Relaxed crystal structures

BiCu3I6 (P-31m), relaxed in r2SCAN+rVV10:
{"group": "P-31m", "cell": {"a": 7.242, "c": 14.262}, "sites": [["Bi", "2c", "1/3", "2/3", 0], ["I", "6k", 0.3269, 0, 0.131], ["I", "6k", 0.6659, 0, 0.3686], ["Cu", "6k", 0.6686, 0, 0.5491]]}

Cu3AuI6 (C2/m), relaxed in r2SCAN+rVV10:
{"group": "C2/m", "cell": {"a": 7.449, "b": 11.973, "c": 13.806, "beta": 96.96}, "sites": [["Au", "4g", 0, 0.1675, 0], ["I", "4i", 0.1338, 0, 0.1179], ["I", "8j", 0.1154, 0.3261, 0.1252], ["I", "4i", 0.8384, 0, 0.3606], ["I", "8j", 0.8383, 0.3347, 0.3667], ["Cu", "4i", 0.8204, 0, 0.5495], ["Cu", "8j", 0.8151, 0.3342, 0.5536]]}

Cu3InI6 (P-31m), relaxed in r2SCAN+rVV10:
{"group": "P-31m", "cell": {"a": 7.146, "c": 14.068}, "sites": [["In", "2c", "1/3", "2/3", 0], ["I", "6k", 0.3381, 0, 0.1218], ["I", "6k", 0.6664, 0, 0.3653], ["Cu", "6k", 0.668, 0, 0.5483]]}

Cu3InI6 (P-31m), relaxed in r2SCAN+rVV10:
{"group": "P-31m", "cell": {"a": 7.297, "c": 13.845}, "sites": [["In", "2c", "1/3", "2/3", 0], ["I", "6k", 0.3291, 0, 0.1247], ["I", "6k", 0.6694, 0, 0.3733], ["Cu", "6k", 0.3362, 0, 0.3144]]}

Cu3InI6 (P31m), relaxed in r2SCAN+rVV10:
{"group": "P31m", "cell": {"a": 7.296, "c": 13.73}, "sites": [["In", "2b", "1/3", "2/3", 0], ["I", "3c", 0.6607, 0, 0.8807], ["I", "3c", 0.3289, 0, 0.1293], ["Cu", "3c", 0.3379, 0, 0.3174], ["I", "3c", 0.6703, 0, 0.3802], ["Cu", "3c", 0.6684, 0, 0.5731], ["I", "1a", 0, 0, 0.6358], ["I", "2b", "1/3", "2/3", 0.6313]]}

Cu3PtTe2I3 (P3m1), relaxed in r2SCAN+rVV10:
{"group": "P3m1", "cell": {"a": 4.062, "c": 16.8}, "sites": [["Pt", "1a", 0, 0, 0], ["Te", "1b", "1/3", "2/3", 0.0791], ["Te", "1c", "2/3", "1/3", 0.918], ["Cu", "1b", "1/3", "2/3", 0.2271], ["I", "1c", "2/3", "1/3", 0.2892], ["I", "1b", "1/3", "2/3", 0.4933], ["Cu", "1a", 0, 0, 0.5672], ["Cu", "1b", "1/3", "2/3", 0.6462], ["I", "1a", 0, 0, 0.7214]]}

Cu3PtTe2I3 (P-3m1), relaxed in r2SCAN+rVV10:
{"group": "P-3m1", "cell": {"a": 4.09, "c": 33.526}, "sites": [["Pt", "2c", 0, 0, 0.3038], ["Te", "2d", "1/3", "2/3", 0.2638], ["Te", "2d", "1/3", "2/3", 0.6562], ["Cu", "2d", "1/3", "2/3", 0.9801], ["Cu", "2d", "1/3", "2/3", 0.1896], ["Cu", "2d", "1/3", "2/3", 0.582], ["I", "2d", "1/3", "2/3", 0.0569], ["I", "2d", "1/3", "2/3", 0.8404], ["I", "2d", "1/3", "2/3", 0.4479]]}

Cu3PtTe2I3 (P-3m1), relaxed in r2SCAN+rVV10:
{"group": "P-3m1", "cell": {"a": 4.079, "c": 32.831}, "sites": [["Pt", "2c", 0, 0, 0.0794], ["Te", "2d", "1/3", "2/3", 0.9618], ["Te", "2d", "1/3", "2/3", 0.1201], ["Cu", "2d", "1/3", "2/3", 0.1959], ["Cu", "2d", "1/3", "2/3", 0.6303], ["Cu", "2d", "1/3", "2/3", 0.4102], ["I", "2d", "1/3", "2/3", 0.7732], ["I", "2d", "1/3", "2/3", 0.3318], ["I", "2d", "1/3", "2/3", 0.5518]]}
